Relaxed structures from a DFT study of TiN (Fm-3m); in biaxial tension in (111)

They can include metastable forms, forms that only their symmetry keeps from distorting, and reference structures, such as a clean host or a free molecule. Many lattices were held, and may come from another functional.

The crystal (TiN), relaxed in r2SCAN with its biaxial tensile strain held at 0.8% and its other strains free:
{"group": "R-3m", "cell": {"a": 3.016, "c": 7.292}, "sites": [["N", "3b", 0, 0, 0.5], ["Ti", "3a", 0, 0, 0]]}

The crystal (TiN), relaxed in r2SCAN with its biaxial tensile strain held at 2% and its other strains free:
{"group": "R-3m", "cell": {"a": 3.052, "c": 7.236}, "sites": [["N", "3b", 0, 0, 0.5], ["Ti", "3a", 0, 0, 0]]}

The crystal (TiN), relaxed in r2SCAN with its biaxial tensile strain held at 4% and its other strains free:
{"group": "R-3m", "cell": {"a": 3.112, "c": 7.146}, "sites": [["N", "3b", 0, 0, 0.5], ["Ti", "3a", 0, 0, 0]]}

The crystal (TiN), relaxed in r2SCAN with its biaxial tensile strain held at 6% and its other strains free:
{"group": "R-3m", "cell": {"a": 3.172, "c": 7.057}, "sites": [["N", "3b", 0, 0, 0.5], ["Ti", "3a", 0, 0, 0]]}

The crystal (TiN), relaxed in r2SCAN with its biaxial tensile strain held at 8% and its other strains free:
{"group": "R-3m", "cell": {"a": 3.231, "c": 6.978}, "sites": [["N", "3b", 0, 0, 0.5], ["Ti", "3a", 0, 0, 0]]}

The crystal (TiN), relaxed in r2SCAN with its biaxial tensile strain held at 10% and its other strains free:
{"group": "R-3m", "cell": {"a": 3.291, "c": 6.908}, "sites": [["N", "3b", 0, 0, 0.5], ["Ti", "3a", 0, 0, 0]]}

The crystal (TiN), relaxed in r2SCAN with its biaxial tensile strain held at 12% and its other strains free:
{"group": "R-3m", "cell": {"a": 3.351, "c": 6.821}, "sites": [["N", "3b", 0, 0, 0.5], ["Ti", "3a", 0, 0, 0]]}

The crystal (TiN), relaxed in r2SCAN with its biaxial tensile strain held at 14% and its other strains free:
{"group": "R-3m", "cell": {"a": 3.411, "c": 6.73}, "sites": [["N", "3b", 0, 0, 0.5], ["Ti", "3a", 0, 0, 0]]}

The crystal (TiN), relaxed in r2SCAN with its biaxial tensile strain held at 16% and its other strains free:
{"group": "R-3m", "cell": {"a": 3.471, "c": 6.619}, "sites": [["N", "3b", 0, 0, 0.5], ["Ti", "3a", 0, 0, 0]]}

The crystal (TiN), relaxed in r2SCAN with its biaxial tensile strain held at 20% and its other strains free:
{"group": "R-3m", "cell": {"a": 3.59, "c": 6.109}, "sites": [["N", "3b", 0, 0, 0.5], ["Ti", "3a", 0, 0, 0]]}

The crystal (TiN), relaxed in r2SCAN with its biaxial tensile strain held at 19% and its other strains free:
{"group": "R-3m", "cell": {"a": 3.561, "c": 6.344}, "sites": [["N", "3b", 0, 0, 0.5], ["Ti", "3a", 0, 0, 0]]}

The crystal (TiN), relaxed in r2SCAN with its biaxial tensile strain held at 18% and its other strains free:
{"group": "R-3m", "cell": {"a": 3.531, "c": 6.46}, "sites": [["N", "3b", 0, 0, 0.5], ["Ti", "3a", 0, 0, 0]]}

The crystal (TiN), relaxed in PBEsol with its biaxial tensile strain held at 0.8% and its other strains free:
{"group": "R-3m", "cell": {"a": 2.996, "c": 7.242}, "sites": [["N", "3b", 0, 0, 0.5], ["Ti", "3a", 0, 0, 0]]}

The crystal (TiN), relaxed in PBEsol with its biaxial tensile strain held at 2% and its other strains free:
{"group": "R-3m", "cell": {"a": 3.032, "c": 7.183}, "sites": [["N", "3b", 0, 0, 0.5], ["Ti", "3a", 0, 0, 0]]}

The crystal (TiN), relaxed in PBEsol with its biaxial tensile strain held at 4% and its other strains free:
{"group": "R-3m", "cell": {"a": 3.091, "c": 7.086}, "sites": [["N", "3b", 0, 0, 0.5], ["Ti", "3a", 0, 0, 0]]}

The crystal (TiN), relaxed in PBEsol with its biaxial tensile strain held at 6% and its other strains free:
{"group": "R-3m", "cell": {"a": 3.151, "c": 6.995}, "sites": [["N", "3b", 0, 0, 0.5], ["Ti", "3a", 0, 0, 0]]}

The crystal (TiN), relaxed in PBEsol with its biaxial tensile strain held at 8% and its other strains free:
{"group": "R-3m", "cell": {"a": 3.21, "c": 6.909}, "sites": [["N", "3b", 0, 0, 0.5], ["Ti", "3a", 0, 0, 0]]}

The crystal (TiN), relaxed in PBEsol with its biaxial tensile strain held at 10% and its other strains free:
{"group": "R-3m", "cell": {"a": 3.27, "c": 6.827}, "sites": [["N", "3b", 0, 0, 0.5], ["Ti", "3a", 0, 0, 0]]}

The crystal (TiN), relaxed in PBEsol with its biaxial tensile strain held at 12% and its other strains free:
{"group": "R-3m", "cell": {"a": 3.329, "c": 6.742}, "sites": [["N", "3b", 0, 0, 0.5], ["Ti", "3a", 0, 0, 0]]}

The crystal (TiN), relaxed in PBEsol with its biaxial tensile strain held at 14% and its other strains free:
{"group": "R-3m", "cell": {"a": 3.389, "c": 6.643}, "sites": [["N", "3b", 0, 0, 0.5], ["Ti", "3a", 0, 0, 0]]}

The crystal (TiN), relaxed in PBEsol with its biaxial tensile strain held at 16% and its other strains free:
{"group": "R-3m", "cell": {"a": 3.448, "c": 6.517}, "sites": [["N", "3b", 0, 0, 0.5], ["Ti", "3a", 0, 0, 0]]}

The crystal (TiN), relaxed in PBEsol with its biaxial tensile strain held at 20% and its other strains free:
{"group": "R-3m", "cell": {"a": 3.567, "c": 5.589}, "sites": [["N", "3b", 0, 0, 0.5], ["Ti", "3a", 0, 0, 0]]}

The crystal (TiN), relaxed in PBEsol with its biaxial tensile strain held at 19% and its other strains free:
{"group": "R-3m", "cell": {"a": 3.537, "c": 6.184}, "sites": [["N", "3b", 0, 0, 0.5], ["Ti", "3a", 0, 0, 0]]}

The crystal (TiN), relaxed in PBEsol with its biaxial tensile strain held at 17.29% and its other strains free:
{"group": "R-3m", "cell": {"a": 3.486, "c": 6.405}, "sites": [["N", "3b", 0, 0, 0.5], ["Ti", "3a", 0, 0, 0]]}

The crystal (TiN), relaxed in PBEsol with its biaxial tensile strain held at 18% and its other strains free:
{"group": "R-3m", "cell": {"a": 3.508, "c": 6.329}, "sites": [["N", "3b", 0, 0, 0.5], ["Ti", "3a", 0, 0, 0]]}

The crystal (TiN), relaxed in RPBE with its biaxial tensile strain held at 0.8% and its other strains free:
{"group": "R-3m", "cell": {"a": 3.045, "c": 7.363}, "sites": [["N", "3b", 0, 0, 0.5], ["Ti", "3a", 0, 0, 0]]}

The crystal (TiN), relaxed in RPBE with its biaxial tensile strain held at 2% and its other strains free:
{"group": "R-3m", "cell": {"a": 3.082, "c": 7.307}, "sites": [["N", "3b", 0, 0, 0.5], ["Ti", "3a", 0, 0, 0]]}

The crystal (TiN), relaxed in RPBE with its biaxial tensile strain held at 4% and its other strains free:
{"group": "R-3m", "cell": {"a": 3.142, "c": 7.218}, "sites": [["N", "3b", 0, 0, 0.5], ["Ti", "3a", 0, 0, 0]]}

The crystal (TiN), relaxed in RPBE with its biaxial tensile strain held at 6% and its other strains free:
{"group": "R-3m", "cell": {"a": 3.202, "c": 7.13}, "sites": [["N", "3b", 0, 0, 0.5], ["Ti", "3a", 0, 0, 0]]}

The crystal (TiN), relaxed in RPBE with its biaxial tensile strain held at 8% and its other strains free:
{"group": "R-3m", "cell": {"a": 3.263, "c": 7.053}, "sites": [["N", "3b", 0, 0, 0.5], ["Ti", "3a", 0, 0, 0]]}

The crystal (TiN), relaxed in RPBE with its biaxial tensile strain held at 10% and its other strains free:
{"group": "R-3m", "cell": {"a": 3.323, "c": 6.983}, "sites": [["N", "3b", 0, 0, 0.5], ["Ti", "3a", 0, 0, 0]]}

The crystal (TiN), relaxed in RPBE with its biaxial tensile strain held at 12% and its other strains free:
{"group": "R-3m", "cell": {"a": 3.384, "c": 6.898}, "sites": [["N", "3b", 0, 0, 0.5], ["Ti", "3a", 0, 0, 0]]}

The crystal (TiN), relaxed in RPBE with its biaxial tensile strain held at 14% and its other strains free:
{"group": "R-3m", "cell": {"a": 3.444, "c": 6.809}, "sites": [["N", "3b", 0, 0, 0.5], ["Ti", "3a", 0, 0, 0]]}

The crystal (TiN), relaxed in RPBE with its biaxial tensile strain held at 16% and its other strains free:
{"group": "R-3m", "cell": {"a": 3.505, "c": 6.71}, "sites": [["N", "3b", 0, 0, 0.5], ["Ti", "3a", 0, 0, 0]]}

The crystal (TiN), relaxed in RPBE with its biaxial tensile strain held at 20% and its other strains free:
{"group": "R-3m", "cell": {"a": 3.625, "c": 6.258}, "sites": [["N", "3b", 0, 0, 0.5], ["Ti", "3a", 0, 0, 0]]}

The crystal (TiN), relaxed in RPBE with its biaxial tensile strain held at 19% and its other strains free:
{"group": "R-3m", "cell": {"a": 3.595, "c": 6.445}, "sites": [["N", "3b", 0, 0, 0.5], ["Ti", "3a", 0, 0, 0]]}

The crystal (TiN), relaxed in RPBE with its biaxial tensile strain held at 18% and its other strains free:
{"group": "R-3m", "cell": {"a": 3.565, "c": 6.552}, "sites": [["N", "3b", 0, 0, 0.5], ["Ti", "3a", 0, 0, 0]]}
